Relaxed structures from a DFT study of interstitial Co at the extrinsic stacking fault on (111) in Si (Fd-3m)

They can include metastable forms and reference structures, such as a clean host or a free molecule. Learned potentials proposed many of the starting structures, and made any amorphous part.

A guest at one site (CoSi240, charge +1, net moment 2 μB), relaxed in r2SCAN:
241
Lattice="11.5496 -6.6682 0 0 13.3363 0 0 0 31.4698" pbc="T T T"
Si 5.771 -3.331 2.334
Si 9.587 -3.312 2.32
Si 3.858 -0.004 2.332
Si 7.697 0.003 2.334
Si 1.926 3.342 2.332
Si 9.631 3.337 2.334
Si 5.815 3.357 2.32
Si 0.002 6.662 2.334
Si 3.851 6.663 2.334
Si 7.706 6.671 2.334
Si 11.545 6.665 2.333
Si 1.926 9.957 2.32
Si 11.506 -4.419 3.109
Si 5.779 -1.113 3.139
Si 9.623 -1.101 3.131
Si 3.897 2.249 3.109
Si 7.712 2.221 3.131
Si 11.544 2.215 3.131
Si 1.927 5.56 3.139
Si 5.78 5.568 3.131
Si 9.624 5.556 3.139
Si 3.858 8.883 3.131
Si 7.69 8.889 3.132
Si 1.927 12.173 3.109
Co 1.927 1.111 3.916
Si 7.703 -4.446 5.487
Si 11.543 -4.441 5.491
Si 5.787 -1.117 5.489
Si 9.628 -1.112 5.487
Si 3.859 2.227 5.491
Si 7.7 2.222 5.487
Si 1.926 5.569 5.489
Si 5.774 5.557 5.487
Si 9.615 5.551 5.489
Si 0.001 8.893 5.487
Si 3.851 8.893 5.487
Si 1.926 12.216 5.491
Si 3.864 -2.219 6.273
Si 7.709 -2.227 6.279
Si 1.926 1.112 6.329
Si 5.78 1.099 6.273
Si 9.626 1.112 6.277
Si 7.693 4.441 6.279
Si 11.539 4.449 6.273
Si 0.01 4.455 6.273
Si 3.842 4.455 6.273
Si 1.926 7.789 6.279
Si 5.776 7.78 6.277
Si 9.623 7.768 6.273
Si 9.625 -5.554 8.631
Si 7.701 -2.222 8.634
Si 11.548 -2.223 8.631
Si 5.776 1.114 8.631
Si 9.625 1.112 8.632
Si 3.853 4.445 8.631
Si 7.701 4.446 8.634
Si 1.926 7.78 8.634
Si 5.775 7.78 8.632
Si 0.002 11.112 8.631
Si 3.849 11.112 8.631
Si 1.925 1.112 8.681
Si 5.776 -3.334 9.416
Si 9.625 -3.333 9.418
Si 3.861 -0.006 9.424
Si 7.701 0.001 9.416
Si 1.926 3.347 9.424
Si 5.776 3.335 9.418
Si 9.626 3.334 9.416
Si 0.001 6.669 9.416
Si 3.851 6.669 9.416
Si 7.7 6.669 9.416
Si 11.54 6.662 9.424
Si 1.926 10.002 9.418
Si 5.775 -3.334 11.772
Si 9.625 -3.334 11.773
Si 0 0 11.779
Si 3.851 0 11.779
Si 7.7 0.001 11.772
Si 1.926 3.335 11.779
Si 5.776 3.334 11.773
Si 9.626 3.334 11.772
Si 0 6.668 11.772
Si 3.851 6.667 11.772
Si 7.701 6.669 11.772
Si 1.926 10.002 11.773
Si 7.7 -4.445 12.559
Si 1.926 -1.112 12.562
Si 5.777 -1.112 12.562
Si 9.625 -1.111 12.559
Si 0 2.224 12.562
Si 3.852 2.224 12.562
Si 7.701 2.223 12.559
Si 1.926 5.559 12.562
Si 5.776 5.557 12.559
Si 9.624 5.556 12.562
Si 0.001 8.891 12.559
Si 3.851 8.891 12.559
Si 7.701 -4.445 14.935
Si 1.926 -1.111 14.938
Si 5.776 -1.111 14.937
Si 9.626 -1.111 14.935
Si 0.001 2.223 14.938
Si 3.851 2.223 14.938
Si 7.701 2.223 14.935
Si 1.926 5.558 14.937
Si 5.776 5.557 14.935
Si 9.625 5.557 14.937
Si 0.001 8.891 14.935
Si 3.851 8.891 14.935
Si 5.776 -3.334 15.722
Si 9.625 -3.334 15.722
Si 0.001 0 15.723
Si 3.851 0 15.723
Si 7.701 0.001 15.722
Si 1.926 3.335 15.723
Si 5.776 3.335 15.722
Si 9.626 3.334 15.722
Si 0.001 6.668 15.722
Si 3.851 6.668 15.722
Si 7.7 6.669 15.722
Si 1.926 10.002 15.722
Si 5.777 -3.334 18.076
Si 9.626 -3.333 18.076
Si 0.002 0 18.076
Si 3.852 0 18.076
Si 7.702 0.001 18.076
Si 1.927 3.335 18.076
Si 5.777 3.335 18.076
Si 9.627 3.334 18.076
Si 0.002 6.669 18.076
Si 3.852 6.669 18.076
Si 7.701 6.669 18.076
Si 1.927 10.002 18.076
Si 9.626 -5.556 18.862
Si 3.851 -2.223 18.862
Si 7.701 -2.222 18.862
Si 1.927 1.112 18.862
Si 5.777 1.112 18.862
Si 9.626 1.112 18.862
Si 0.001 4.446 18.862
Si 3.852 4.446 18.862
Si 7.702 4.446 18.862
Si 1.927 7.78 18.862
Si 5.776 7.78 18.862
Si 0.002 11.114 18.862
Si 9.626 -5.556 21.238
Si 3.852 -2.223 21.238
Si 7.701 -2.222 21.237
Si 1.927 1.112 21.237
Si 5.777 1.112 21.238
Si 9.627 1.112 21.238
Si 0.002 4.446 21.238
Si 3.852 4.446 21.238
Si 7.702 4.446 21.237
Si 1.927 7.78 21.237
Si 5.777 7.78 21.238
Si 0.002 11.114 21.238
Si 5.777 -3.334 22.025
Si 9.627 -3.334 22.024
Si 0.002 0 22.024
Si 3.852 0 22.024
Si 7.702 0 22.025
Si 1.927 3.335 22.024
Si 5.777 3.335 22.024
Si 9.627 3.334 22.025
Si 0.002 6.669 22.025
Si 3.852 6.669 22.025
Si 7.702 6.668 22.025
Si 1.927 10.002 22.024
Si 5.777 -3.334 24.38
Si 9.626 -3.334 24.379
Si 0.002 0 24.379
Si 3.852 0 24.379
Si 7.702 0 24.38
Si 1.927 3.334 24.379
Si 5.777 3.335 24.379
Si 9.626 3.334 24.38
Si 0.002 6.669 24.38
Si 3.852 6.669 24.38
Si 7.701 6.668 24.38
Si 1.927 10.002 24.379
Si 7.702 -4.446 25.164
Si 1.927 -1.112 25.161
Si 5.777 -1.111 25.162
Si 9.627 -1.111 25.164
Si 0.002 2.223 25.161
Si 3.852 2.223 25.161
Si 7.702 2.223 25.164
Si 1.927 5.557 25.162
Si 5.776 5.557 25.164
Si 9.627 5.557 25.162
Si 0.002 8.892 25.164
Si 3.852 8.892 25.164
Si 7.702 -4.446 27.521
Si 1.927 -1.113 27.518
Si 5.777 -1.111 27.518
Si 9.627 -1.111 27.521
Si 0.001 2.224 27.518
Si 3.853 2.224 27.518
Si 7.701 2.222 27.521
Si 1.927 5.557 27.518
Si 5.776 5.557 27.521
Si 9.627 5.557 27.518
Si 0.002 8.892 27.521
Si 3.852 8.892 27.521
Si 9.628 -5.558 28.304
Si 3.852 -2.221 28.304
Si 7.701 -2.222 28.302
Si 1.927 1.112 28.294
Si 5.776 1.111 28.304
Si 9.627 1.112 28.305
Si 0.004 4.445 28.304
Si 3.85 4.445 28.304
Si 7.702 4.446 28.302
Si 1.927 7.779 28.302
Si 5.777 7.78 28.305
Si 0.002 11.116 28.304
Si 1.927 1.111 30.65
Si 9.626 -5.558 30.663
Si 3.853 -2.222 30.663
Si 7.698 -2.22 30.659
Si 5.777 1.11 30.663
Si 9.627 1.111 30.662
Si 0.004 4.447 30.663
Si 3.85 4.447 30.662
Si 7.705 4.448 30.659
Si 1.927 7.775 30.659
Si 5.777 7.78 30.662
Si 0 11.115 30.663
Si 5.777 -3.334 31.448
Si 9.625 -3.333 31.436
Si 0.01 0.005 31.442
Si 3.844 0.005 31.442
Si 7.702 0 31.448
Si 1.927 3.325 31.442
Si 5.778 3.335 31.436
Si 9.627 3.334 31.448
Si 0.002 6.668 31.448
Si 3.852 6.668 31.448
Si 7.702 6.669 31.448
Si 1.927 10.001 31.435

A guest at one site (CoSi240, charge +1, net moment 2 μB), relaxed in r2SCAN:
241
Lattice="11.5496 -6.6682 0 0 13.3363 0 0 0 31.4698" pbc="T T T"
Si 5.775 -3.334 2.341
Si 9.625 -3.334 2.34
Si 0 0 2.341
Si 3.851 0 2.341
Si 7.7 0 2.341
Si 1.926 3.335 2.341
Si 5.775 3.334 2.34
Si 9.625 3.334 2.341
Si 0.001 6.668 2.341
Si 3.85 6.668 2.341
Si 7.701 6.668 2.341
Si 1.926 10.002 2.34
Si 7.701 -4.445 3.124
Si 1.926 -1.111 3.124
Si 5.776 -1.111 3.125
Si 9.625 -1.111 3.124
Si 0.001 2.223 3.124
Si 3.851 2.223 3.124
Si 7.7 2.223 3.124
Si 1.926 5.558 3.125
Si 5.776 5.557 3.124
Si 9.625 5.557 3.125
Si 0.001 8.891 3.124
Si 3.851 8.891 3.124
Si 7.701 -4.445 5.481
Si 1.926 -1.111 5.481
Si 5.776 -1.112 5.483
Si 9.625 -1.111 5.481
Si 0.001 2.223 5.481
Si 3.851 2.223 5.481
Si 7.7 2.223 5.481
Si 1.926 5.558 5.483
Si 5.776 5.557 5.481
Si 9.624 5.556 5.483
Si 0.001 8.891 5.481
Si 3.85 8.891 5.481
Si 9.625 -5.556 6.265
Si 3.851 -2.223 6.265
Si 7.702 -2.223 6.267
Si 1.926 1.112 6.264
Si 5.776 1.112 6.265
Si 9.626 1.112 6.263
Si 0.001 4.446 6.265
Si 3.851 4.446 6.265
Si 7.699 4.445 6.267
Si 1.926 7.781 6.267
Si 5.776 7.78 6.263
Si 0.001 11.113 6.265
Si 9.624 -5.556 8.622
Si 3.851 -2.224 8.622
Si 7.703 -2.224 8.625
Si 1.926 1.111 8.621
Si 5.777 1.112 8.622
Si 9.625 1.112 8.619
Si 0 4.446 8.622
Si 3.851 4.446 8.622
Si 7.698 4.444 8.625
Si 1.926 7.783 8.625
Si 5.775 7.78 8.619
Si 0 11.113 8.622
Si 5.777 -3.335 9.404
Si 9.629 -3.336 9.41
Si 0 0 9.401
Si 3.852 0 9.401
Si 7.702 0 9.404
Si 1.926 3.335 9.401
Si 5.772 3.332 9.411
Si 9.625 3.333 9.404
Si 0 6.67 9.404
Si 3.851 6.67 9.404
Si 7.699 6.668 9.404
Si 1.926 10.006 9.41
Si 9.627 -3.335 11.769
Si 3.852 -0.001 11.756
Si 7.704 0.001 11.758
Si 11.547 0.003 11.758
Si 1.925 3.336 11.756
Si 5.773 3.333 11.769
Si 9.624 3.33 11.758
Si 3.853 6.671 11.758
Si 7.696 6.669 11.758
Si 11.548 6.667 11.756
Si 1.925 10.005 11.769
Si 5.777 9.998 11.758
Si 1.926 -1.1 12.547
Si 5.779 -1.113 12.537
Si 0.01 2.217 12.547
Si 3.841 2.217 12.547
Si 1.926 5.561 12.537
Si 9.622 5.555 12.538
Si 7.701 -4.447 12.552
Si 9.627 -1.111 12.552
Si 7.699 2.221 12.552
Si 5.774 5.557 12.552
Si 0 8.893 12.552
Si 3.851 8.893 12.552
Si 7.705 -4.448 14.926
Si 11.542 -4.44 14.924
Si 5.815 -1.134 14.91
Si 9.63 -1.113 14.926
Si 3.859 2.228 14.924
Si 7.696 2.22 14.926
Si 9.586 5.534 14.91
Si 1.926 5.603 14.91
Si 5.771 5.555 14.926
Si 0 8.896 14.926
Si 3.851 8.896 14.926
Si 1.926 12.216 14.924
Si 9.621 -3.331 15.732
Si 3.898 -0.027 15.703
Si 7.711 0.002 15.725
Si 11.543 0.008 15.725
Si 5.779 3.337 15.732
Si 9.621 3.324 15.725
Si 1.925 3.389 15.703
Si 11.503 6.641 15.703
Si 3.857 6.677 15.725
Si 7.689 6.67 15.725
Si 1.925 9.997 15.732
Si 5.779 9.992 15.725
Co 1.926 1.112 16.504
Si 5.774 -3.333 18.076
Si 9.616 -3.328 18.078
Si 3.86 -0.005 18.08
Si 7.699 0.001 18.076
Si 1.926 3.345 18.08
Si 5.785 3.34 18.078
Si 9.627 3.335 18.076
Si 0.001 6.667 18.076
Si 3.85 6.667 18.077
Si 7.702 6.669 18.076
Si 11.542 6.664 18.08
Si 1.926 9.992 18.078
Si 9.622 -5.545 18.865
Si 7.694 -2.219 18.872
Si 11.539 -2.225 18.865
Si 1.926 1.112 18.919
Si 5.779 1.123 18.865
Si 9.625 1.112 18.869
Si 3.862 4.443 18.865
Si 7.707 4.45 18.872
Si 1.926 7.772 18.872
Si 5.775 7.78 18.869
Si 0.009 11.105 18.865
Si 3.842 11.105 18.865
Si 9.624 -5.554 21.242
Si 7.7 -2.222 21.246
Si 11.548 -2.222 21.242
Si 5.777 1.114 21.242
Si 9.626 1.112 21.244
Si 3.854 4.446 21.242
Si 7.701 4.446 21.246
Si 1.926 7.779 21.246
Si 5.776 7.78 21.244
Si 0.002 11.112 21.242
Si 3.85 11.111 21.242
Si 1.926 1.112 21.292
Si 5.776 -3.334 22.032
Si 9.625 -3.333 22.033
Si 3.862 -0.006 22.037
Si 7.701 0.001 22.032
Si 1.926 3.347 22.037
Si 5.777 3.335 22.033
Si 9.626 3.334 22.032
Si 0.001 6.669 22.032
Si 3.851 6.669 22.032
Si 7.7 6.669 22.032
Si 11.54 6.662 22.037
Si 1.926 10.002 22.033
Si 5.775 -3.334 24.388
Si 9.625 -3.333 24.389
Si 0 0 24.393
Si 3.852 0 24.393
Si 7.7 0.001 24.388
Si 1.926 3.336 24.393
Si 5.776 3.335 24.389
Si 9.626 3.334 24.388
Si 0 6.668 24.388
Si 3.851 6.668 24.388
Si 7.701 6.669 24.388
Si 1.926 10.002 24.389
Si 7.7 -4.445 25.171
Si 1.926 -1.112 25.172
Si 5.777 -1.112 25.173
Si 9.625 -1.111 25.171
Si 0 2.224 25.172
Si 3.852 2.224 25.172
Si 7.701 2.223 25.171
Si 1.926 5.559 25.173
Si 5.776 5.558 25.171
Si 9.624 5.556 25.173
Si 0.001 8.891 25.171
Si 3.851 8.891 25.171
Si 7.7 -4.445 27.529
Si 1.926 -1.111 27.53
Si 5.776 -1.111 27.53
Si 9.625 -1.111 27.529
Si 0.001 2.223 27.529
Si 3.851 2.223 27.53
Si 7.701 2.223 27.529
Si 1.926 5.557 27.53
Si 5.776 5.557 27.529
Si 9.625 5.557 27.53
Si 0.001 8.891 27.529
Si 3.851 8.891 27.529
Si 9.625 -5.556 28.312
Si 3.851 -2.223 28.312
Si 7.701 -2.223 28.313
Si 1.926 1.112 28.313
Si 5.776 1.112 28.312
Si 9.626 1.112 28.313
Si 0.001 4.446 28.312
Si 3.851 4.446 28.312
Si 7.7 4.446 28.313
Si 1.926 7.78 28.313
Si 5.776 7.78 28.313
Si 0.001 11.114 28.312
Si 9.625 -5.557 30.67
Si 3.851 -2.223 30.67
Si 7.7 -2.223 30.67
Si 1.926 1.112 30.671
Si 5.776 1.112 30.67
Si 9.625 1.112 30.67
Si 0.001 4.446 30.67
Si 3.851 4.446 30.67
Si 7.7 4.446 30.67
Si 1.926 7.78 30.67
Si 5.776 7.78 30.67
Si 0.001 11.114 30.67
Si 5.776 -3.334 31.453
Si 9.626 -3.334 31.453
Si 0.001 0 31.454
Si 3.851 0 31.454
Si 7.701 0 31.453
Si 1.926 3.335 31.454
Si 5.776 3.334 31.453
Si 9.626 3.334 31.453
Si 0.001 6.668 31.453
Si 3.851 6.668 31.453
Si 7.701 6.668 31.453
Si 1.926 10.003 31.453

A guest at one site (CoSi240, charge +1, net moment 2 μB), relaxed in r2SCAN:
241
Lattice="11.5496 -6.6682 0 0 13.3363 0 0 0 31.4698" pbc="T T T"
Si 5.774 -3.333 2.338
Si 9.624 -3.333 2.338
Si 0 0.001 2.338
Si 3.849 0.001 2.338
Si 7.699 0.001 2.338
Si 1.925 3.335 2.338
Si 5.774 3.335 2.338
Si 9.624 3.335 2.339
Si 0 6.669 2.338
Si 3.85 6.67 2.339
Si 7.7 6.669 2.338
Si 1.924 10.003 2.338
Si 7.7 -4.444 3.12
Si 1.925 -1.11 3.121
Si 5.774 -1.11 3.12
Si 9.624 -1.11 3.12
Si 0 2.224 3.121
Si 3.85 2.224 3.121
Si 7.699 2.224 3.121
Si 1.925 5.558 3.12
Si 5.775 5.558 3.121
Si 9.625 5.558 3.12
Si 0 8.892 3.121
Si 3.849 8.893 3.121
Si 7.698 -4.443 5.477
Si 11.548 -4.443 5.478
Si 1.924 -1.11 5.477
Si 5.773 -1.109 5.476
Si 9.623 -1.109 5.476
Si 3.849 2.225 5.477
Si 7.698 2.225 5.477
Si 1.924 5.558 5.476
Si 5.774 5.559 5.477
Si 9.624 5.559 5.476
Si -0.001 8.893 5.477
Si 3.848 8.894 5.477
Si 9.623 -5.555 6.259
Si 3.849 -2.22 6.261
Si 7.697 -2.22 6.258
Si 11.548 -2.22 6.259
Si 1.924 1.113 6.259
Si 5.773 1.113 6.261
Si 9.623 1.114 6.258
Si 3.849 4.448 6.259
Si 7.7 4.448 6.259
Si 1.924 7.781 6.259
Si 5.773 7.782 6.258
Si -0.001 11.116 6.26
Si 9.621 -5.555 8.616
Si 3.849 -2.22 8.619
Si 7.695 -2.218 8.614
Si 11.546 -2.218 8.615
Si 1.923 1.114 8.615
Si 5.773 1.113 8.618
Si 9.621 1.115 8.614
Si 3.85 4.449 8.616
Si 7.701 4.45 8.615
Si 11.548 4.447 8.617
Si 1.923 7.778 8.615
Si 5.772 7.783 8.614
Si 11.547 -6.665 9.396
Si 5.773 -3.332 9.401
Si 9.619 -3.33 9.391
Si 3.846 0.004 9.403
Si 7.699 0.003 9.401
Si 11.545 0.005 9.399
Si 1.923 3.338 9.393
Si 5.777 3.337 9.394
Si 9.623 3.336 9.4
Si 3.85 6.671 9.399
Si 7.695 6.672 9.399
Si 1.924 10.001 9.394
Si 9.606 -3.322 11.743
Si 1.921 3.34 11.747
Si 5.785 3.345 11.747
Si 1.922 9.991 11.747
Si 11.545 -6.665 11.751
Si 3.847 0.004 11.761
Si 7.7 0.006 11.756
Si 11.542 0.006 11.753
Si 9.623 3.333 11.755
Si 3.853 6.673 11.754
Si 7.692 6.674 11.754
Si 5.771 10.001 11.756
Si 7.696 -4.442 12.549
Si 11.534 -4.432 12.517
Si 5.774 -1.109 12.533
Si 9.621 -1.108 12.549
Si 3.854 2.239 12.526
Si 1.921 5.565 12.526
Si 9.618 5.56 12.528
Si 1.917 12.216 12.527
Si 7.699 2.226 12.551
Si 11.547 2.226 12.552
Si 5.773 5.559 12.551
Si 3.848 8.893 12.551
Si 7.7 -4.442 14.925
Si 11.528 -4.415 14.886
Si 5.784 -1.109 14.901
Si 9.625 -1.12 14.925
Si 7.724 2.215 14.926
Si 3.895 2.306 14.895
Si 5.768 5.543 14.927
Si 1.905 5.608 14.892
Si 9.58 5.56 14.895
Si 0.002 8.9 14.928
Si 3.871 8.877 14.927
Si 1.89 12.128 14.895
Co 1.926 1.111 15.342
Si 5.78 -3.327 15.726
Si 9.623 -3.339 15.747
Si 7.704 -0.004 15.727
Si 11.533 0.012 15.725
Si 9.636 3.346 15.725
Si 3.852 6.657 15.725
Si 7.679 6.675 15.726
Si 3.882 -0.037 15.762
Si 5.821 3.328 15.754
Si 1.966 3.436 15.755
Si 11.504 6.577 15.755
Si 1.949 9.952 15.757
Si 5.783 -3.336 18.08
Si 9.633 -3.34 18.096
Si 3.865 -0.012 18.11
Si 7.706 -0.006 18.08
Si 1.934 3.35 18.105
Si 5.779 3.329 18.101
Si 9.626 3.333 18.079
Si 0.003 6.67 18.079
Si 3.852 6.667 18.079
Si 7.699 6.664 18.079
Si 11.542 6.651 18.105
Si 1.931 9.999 18.103
Si 7.704 -2.226 18.874
Si 1.929 1.109 18.864
Si 5.791 1.107 18.884
Si 9.628 1.11 18.869
Si 7.706 4.445 18.876
Si 0 4.451 18.88
Si 3.862 4.452 18.887
Si 1.928 7.772 18.877
Si 5.777 7.777 18.869
Si 9.619 7.774 18.879
Si 0 11.098 18.889
Si 3.86 11.099 18.887
Si 7.704 -2.225 21.249
Si 1.927 1.111 21.246
Si 9.627 1.11 21.246
Si 5.777 7.778 21.246
Si 5.781 1.108 21.257
Si 0.002 4.446 21.254
Si 3.858 4.446 21.259
Si 7.705 4.445 21.251
Si 1.928 7.774 21.252
Si 9.625 7.776 21.253
Si 0.004 11.107 21.26
Si 3.855 11.109 21.259
Si 5.781 -3.338 22.039
Si 9.628 -3.336 22.038
Si 0.003 -0.003 22.036
Si 3.852 -0.001 22.036
Si 7.706 -0.003 22.039
Si 1.929 3.334 22.036
Si 5.782 3.332 22.041
Si 9.626 3.33 22.04
Si 0.001 6.669 22.038
Si 3.855 6.669 22.04
Si 7.7 6.667 22.038
Si 1.93 9.996 22.042
Si 5.779 -3.336 24.394
Si 9.627 -3.336 24.392
Si 0.003 -0.001 24.391
Si 3.851 0 24.392
Si 7.703 -0.002 24.393
Si 1.927 3.332 24.391
Si 5.778 3.332 24.395
Si 9.626 3.332 24.394
Si 0.002 6.668 24.393
Si 3.853 6.668 24.394
Si 7.701 6.667 24.392
Si 1.928 10 24.395
Si 7.703 -4.447 25.176
Si 1.927 -1.112 25.175
Si 5.777 -1.112 25.173
Si 9.628 -1.113 25.175
Si 0.003 2.222 25.174
Si 3.852 2.222 25.174
Si 7.702 2.22 25.177
Si 1.927 5.556 25.173
Si 5.777 5.556 25.176
Si 9.627 5.556 25.173
Si 0.002 8.89 25.176
Si 3.854 8.89 25.177
Si 7.702 -4.446 27.532
Si 1.926 -1.112 27.531
Si 5.776 -1.112 27.53
Si 9.626 -1.112 27.531
Si 0.002 2.222 27.531
Si 3.851 2.222 27.531
Si 7.701 2.222 27.532
Si 1.926 5.556 27.53
Si 5.776 5.556 27.531
Si 9.626 5.557 27.53
Si 0.001 8.89 27.532
Si 3.852 8.891 27.532
Si 9.627 -5.557 28.313
Si 3.851 -2.223 28.313
Si 7.701 -2.223 28.313
Si 1.926 1.111 28.313
Si 5.776 1.111 28.313
Si 9.626 1.111 28.314
Si 0.002 4.445 28.313
Si 3.851 4.445 28.313
Si 7.702 4.445 28.313
Si 1.927 7.779 28.313
Si 5.777 7.779 28.314
Si 0.001 11.114 28.313
Si 9.626 -5.557 30.67
Si 3.85 -2.222 30.669
Si 7.7 -2.222 30.669
Si 1.925 1.112 30.669
Si 5.775 1.112 30.669
Si 9.625 1.111 30.67
Si 0.001 4.446 30.669
Si 3.85 4.446 30.669
Si 7.701 4.446 30.669
Si 1.926 7.78 30.669
Si 5.776 7.78 30.67
Si 0 11.114 30.669
Si 5.775 -3.333 31.452
Si 9.625 -3.333 31.452
Si 0.001 0.001 31.452
Si 3.85 0.001 31.452
Si 7.7 0.001 31.452
Si 1.926 3.334 31.452
Si 5.775 3.335 31.451
Si 9.625 3.335 31.452
Si 0.001 6.669 31.452
Si 3.851 6.669 31.452
Si 7.701 6.669 31.452
Si 1.926 10.003 31.452
